Relaxed structures: R3m BaTiO3(11-20) on P-3m1 Cs2PtC2(10-10)

4 cells of BaTiO3(11-20) on 3 of Cs2PtC2(10-10), with [1-102] along [1-210]; the film is strained by −0.5% and −2.6% in the plane and +1.4% along its normal. The learned potential PET-MAD placed the film on the substrate, for up to three pairs of terminations. DFT then relaxed up to 6 Å on each side of the interface, with the rest of the substrate held and the rest of the film rigid, and the same atoms of each slab alone.

The interface (28 Ba, 30 C, 30 Cs, 84 O, 15 Pt and 28 Ti atoms), relaxed in r2SCAN+rVV10:
215
Lattice="0 5.6382 0 -15.5961 0 0 0 0 60.48" pbc="T T F"
Cs -11.988 2.84 7.77
Cs -6.789 2.84 7.77
Cs -1.591 2.84 7.77
Pt -15.306 0.009 9.332
C -13.341 0.009 9.342
Pt -10.108 0.009 9.332
C -8.142 0.009 9.342
Pt -4.909 0.009 9.332
C -2.943 0.009 9.342
C -12.074 0.014 9.363
C -6.875 0.014 9.363
C -1.677 0.014 9.363
Cs -14.164 2.823 11.016
Cs -8.965 2.823 11.016
Cs -3.767 2.823 11.016
Cs -11.837 0 12.585
Cs -6.638 0 12.585
Cs -1.439 0 12.585
C -13.631 2.819 14.213
C -12.362 2.819 14.213
Pt -10.397 2.819 14.213
C -8.433 2.819 14.213
C -7.164 2.819 14.213
Pt -5.199 2.819 14.213
C -3.234 2.819 14.213
C -1.965 2.819 14.213
Pt 0 2.819 14.213
Cs -14.157 0 15.84
Cs -8.958 0 15.84
Cs -3.76 0 15.84
Cs -11.837 2.819 17.468
Cs -6.638 2.819 17.468
Cs -1.439 2.819 17.468
C -13.631 0 19.096
C -12.362 0 19.096
Pt -10.397 0 19.096
C -8.433 0 19.096
C -7.164 0 19.096
Pt -5.199 0 19.096
C -3.234 0 19.096
C -1.965 0 19.096
Pt 0 0 19.096
Cs -14.157 2.819 20.723
Cs -8.958 2.819 20.723
Cs -3.76 2.819 20.723
Cs -11.837 0 22.351
Cs -6.638 0 22.351
Cs -1.439 0 22.351
C -13.631 2.819 23.978
C -12.362 2.819 23.978
Pt -10.397 2.819 23.978
C -8.433 2.819 23.978
C -7.164 2.819 23.978
Pt -5.199 2.819 23.978
C -3.234 2.819 23.978
C -1.965 2.819 23.978
Pt 0 2.819 23.978
Cs -14.125 0.014 25.639
Cs -9 0.014 25.633
Cs -3.76 0.019 25.621
Cs -6.565 2.87 27.211
Cs -1.486 2.874 27.248
Cs -11.869 2.858 27.373
C -13.692 0.063 28.922
Pt -10.456 0.05 28.92
C -8.495 0.054 28.864
C -7.224 0.062 28.876
Pt -5.261 0.084 28.894
C -3.299 0.096 28.902
C -2.028 0.082 28.906
Pt -0.067 0.071 28.886
C -12.422 0.053 28.966
Cs -8.518 2.892 30.478
Cs -14.574 2.912 30.608
Cs -3.615 2.955 30.687
O -5.476 3.64 33.021
O -1.57 3.626 32.998
O -13.279 3.675 33.084
O -9.372 3.68 33.096
Ba -11.328 5.091 34.116
O -15.22 2.08 34.203
O -7.429 2.088 34.22
O -3.526 2.073 34.178
Ba -15.235 5.086 34.209
Ba -7.414 5.085 34.193
Ba -3.525 5.082 34.219
O -11.325 2.112 34.258
Ti -5.483 2.463 34.329
Ti -1.574 2.461 34.319
Ti -13.268 2.469 34.37
Ti -9.382 2.469 34.38
O -13.277 0.742 35.636
O -9.374 0.74 35.635
O -5.468 0.749 35.639
O -1.581 0.753 35.64
O -5.47 3.626 35.711
O -1.581 3.63 35.698
O -13.286 3.621 35.752
O -9.368 3.62 35.761
Ba -3.529 2.291 37.146
O -3.524 5.05 37.091
O -15.229 5.056 37.093
O -11.325 5.059 37.1
O -7.419 5.058 37.094
Ti -13.271 5.2 37.125
Ti -9.382 5.2 37.125
Ti -5.48 5.199 37.129
Ti -1.578 5.2 37.131
Ba -15.234 2.292 37.156
Ba -11.33 2.294 37.164
Ba -7.422 2.292 37.159
O -13.275 0.849 38.494
O -9.369 0.849 38.494
O -5.468 0.847 38.494
O -1.578 0.847 38.494
O -13.272 3.664 38.578
O -9.369 3.664 38.58
O -5.47 3.662 38.57
O -1.573 3.661 38.568
O -15.197 2.256 39.986
O -11.298 2.256 39.986
O -7.399 2.256 39.986
O -3.5 2.256 39.986
Ti -13.318 2.389 39.985
Ti -9.419 2.389 39.985
Ti -5.52 2.389 39.985
Ti -1.621 2.389 39.985
Ba -15.238 5.147 39.986
Ba -11.338 5.147 39.986
Ba -7.439 5.147 39.986
Ba -3.54 5.147 39.986
O -13.264 0.844 41.445
O -9.365 0.844 41.445
O -5.466 0.844 41.445
O -1.567 0.844 41.445
O -13.264 3.662 41.394
O -9.365 3.662 41.394
O -5.466 3.662 41.394
O -1.567 3.662 41.394
Ba -15.238 2.328 42.852
Ba -11.338 2.328 42.852
Ba -7.439 2.328 42.852
Ba -3.54 2.328 42.852
O -15.197 5.075 42.853
O -11.298 5.075 42.853
O -7.399 5.075 42.853
O -3.5 5.075 42.853
Ti -13.318 5.208 42.852
Ti -9.419 5.208 42.852
Ti -5.52 5.208 42.852
Ti -1.621 5.208 42.852
O -13.264 0.843 44.261
O -9.365 0.843 44.261
O -5.466 0.843 44.261
O -1.567 0.843 44.261
O -13.264 3.663 44.312
O -9.365 3.663 44.312
O -5.466 3.663 44.312
O -1.567 3.663 44.312
O -15.197 2.256 45.719
O -11.298 2.256 45.719
O -7.399 2.256 45.719
O -3.5 2.256 45.719
Ti -13.318 2.389 45.718
Ti -9.419 2.389 45.718
Ti -5.52 2.389 45.718
Ti -1.621 2.389 45.718
Ba -15.238 5.147 45.719
Ba -11.338 5.147 45.719
Ba -7.439 5.147 45.719
Ba -3.54 5.147 45.719
O -13.264 3.662 47.127
O -9.365 3.662 47.127
O -5.466 3.662 47.127
O -1.567 3.662 47.127
O -13.264 0.844 47.178
O -9.365 0.844 47.178
O -5.466 0.844 47.178
O -1.567 0.844 47.178
Ba -15.23 2.327 48.547
Ba -11.331 2.327 48.547
Ba -7.432 2.327 48.547
Ba -3.533 2.327 48.547
O -15.209 5.079 48.593
O -11.31 5.079 48.593
O -7.411 5.079 48.593
O -3.512 5.079 48.593
Ti -13.298 5.237 48.602
Ti -9.399 5.237 48.602
Ti -5.5 5.237 48.602
Ti -1.601 5.237 48.602
O -13.267 0.778 50.044
O -9.368 0.778 50.044
O -5.469 0.778 50.044
O -1.57 0.778 50.044
O -13.269 3.668 49.96
O -9.37 3.668 49.96
O -5.471 3.668 49.96
O -1.572 3.668 49.96
Ti -13.275 2.538 51.373
Ti -9.376 2.538 51.373
Ti -5.477 2.538 51.373
Ti -1.578 2.538 51.373
O -15.216 2.139 51.478
O -11.317 2.139 51.478
O -7.418 2.139 51.478
O -3.519 2.139 51.478
Ba -15.222 5.144 51.571
Ba -11.323 5.144 51.571
Ba -7.424 5.144 51.571
Ba -3.525 5.144 51.571
O -13.268 3.741 52.629
O -9.369 3.741 52.629
O -5.47 3.741 52.629
O -1.571 3.741 52.629

The strained slab of R3m BaTiO3(11-20) alone (28 Ba, 84 O and 28 Ti atoms), relaxed in r2SCAN+rVV10:
140
Lattice="0 5.6382 0 -15.5961 0 0 0 0 33.6" pbc="T T F"
O -13.279 3.794 7.035
O -9.38 3.794 7.035
O -5.481 3.794 7.035
O -1.582 3.794 7.035
Ba -15.23 5.178 8.106
Ba -11.331 5.178 8.106
Ba -7.431 5.178 8.106
Ba -3.532 5.178 8.107
O -15.228 2.183 8.183
O -11.329 2.183 8.183
O -7.43 2.183 8.183
O -3.531 2.183 8.183
Ti -13.28 2.578 8.276
Ti -9.381 2.578 8.276
Ti -5.482 2.578 8.276
Ti -1.582 2.578 8.276
O -13.278 0.815 9.608
O -9.378 0.815 9.608
O -5.48 0.815 9.609
O -1.58 0.815 9.609
O -13.278 3.7 9.699
O -9.379 3.7 9.698
O -5.48 3.7 9.699
O -1.581 3.7 9.699
Ba -15.233 2.362 11.095
Ba -11.334 2.362 11.095
Ba -7.435 2.362 11.095
Ba -3.536 2.362 11.095
O -15.224 5.114 11.059
O -11.325 5.114 11.059
O -7.426 5.114 11.059
O -3.527 5.114 11.059
Ti -13.289 5.276 11.055
Ti -9.39 5.276 11.055
Ti -5.491 5.276 11.055
Ti -1.592 5.276 11.056
O -13.274 0.898 12.455
O -9.375 0.897 12.455
O -5.476 0.897 12.455
O -1.577 0.897 12.455
O -13.273 3.701 12.544
O -9.374 3.701 12.544
O -5.475 3.701 12.544
O -1.576 3.701 12.544
O -15.203 2.305 13.933
O -11.304 2.305 13.933
O -7.405 2.305 13.933
O -3.506 2.305 13.933
Ti -13.324 2.438 13.932
Ti -9.425 2.438 13.932
Ti -5.526 2.438 13.932
Ti -1.627 2.438 13.932
Ba -15.244 5.196 13.933
Ba -11.345 5.196 13.933
Ba -7.446 5.196 13.933
Ba -3.546 5.196 13.933
O -13.27 3.712 15.341
O -9.371 3.712 15.341
O -5.472 3.712 15.341
O -1.573 3.712 15.341
O -13.27 0.893 15.392
O -9.371 0.893 15.392
O -5.472 0.893 15.392
O -1.573 0.893 15.392
Ba -15.244 2.377 16.799
Ba -11.345 2.377 16.799
Ba -7.446 2.377 16.799
Ba -3.546 2.377 16.799
O -15.203 5.124 16.8
O -11.304 5.124 16.8
O -7.405 5.124 16.8
O -3.506 5.124 16.8
Ti -13.324 5.257 16.799
Ti -9.425 5.257 16.799
Ti -5.526 5.257 16.799
Ti -1.627 5.257 16.799
O -13.27 0.892 18.207
O -9.371 0.892 18.207
O -5.472 0.892 18.207
O -1.573 0.892 18.207
O -13.27 3.712 18.259
O -9.371 3.712 18.259
O -5.472 3.712 18.259
O -1.573 3.712 18.259
O -15.203 2.305 19.666
O -11.304 2.305 19.666
O -7.405 2.305 19.666
O -3.506 2.305 19.666
Ti -13.324 2.438 19.665
Ti -9.425 2.438 19.665
Ti -5.526 2.438 19.665
Ti -1.627 2.438 19.665
Ba -15.244 5.196 19.666
Ba -11.345 5.196 19.666
Ba -7.446 5.196 19.666
Ba -3.546 5.196 19.666
O -13.27 0.893 21.125
O -9.371 0.893 21.125
O -5.472 0.893 21.125
O -1.573 0.893 21.125
O -13.27 3.712 21.074
O -9.371 3.712 21.074
O -5.472 3.712 21.074
O -1.573 3.712 21.074
Ba -15.236 2.376 22.494
Ba -11.337 2.376 22.494
Ba -7.438 2.376 22.494
Ba -3.539 2.376 22.494
O -15.215 5.128 22.54
O -11.316 5.128 22.54
O -7.417 5.128 22.54
O -3.518 5.128 22.54
Ti -13.304 5.286 22.549
Ti -9.405 5.286 22.549
Ti -5.506 5.286 22.549
Ti -1.607 5.286 22.549
O -13.275 3.717 23.907
O -9.376 3.717 23.907
O -5.477 3.717 23.907
O -1.578 3.717 23.907
O -13.273 0.827 23.991
O -9.374 0.827 23.991
O -5.475 0.827 23.991
O -1.576 0.827 23.991
Ti -13.281 2.587 25.32
Ti -9.382 2.587 25.32
Ti -5.483 2.587 25.32
Ti -1.584 2.587 25.32
O -15.222 2.188 25.425
O -11.323 2.188 25.425
O -7.424 2.188 25.425
O -3.525 2.188 25.425
Ba -15.228 5.193 25.518
Ba -11.329 5.193 25.518
Ba -7.43 5.193 25.518
Ba -3.531 5.193 25.518
O -13.275 3.79 26.576
O -9.376 3.79 26.576
O -5.477 3.79 26.576
O -1.577 3.79 26.576
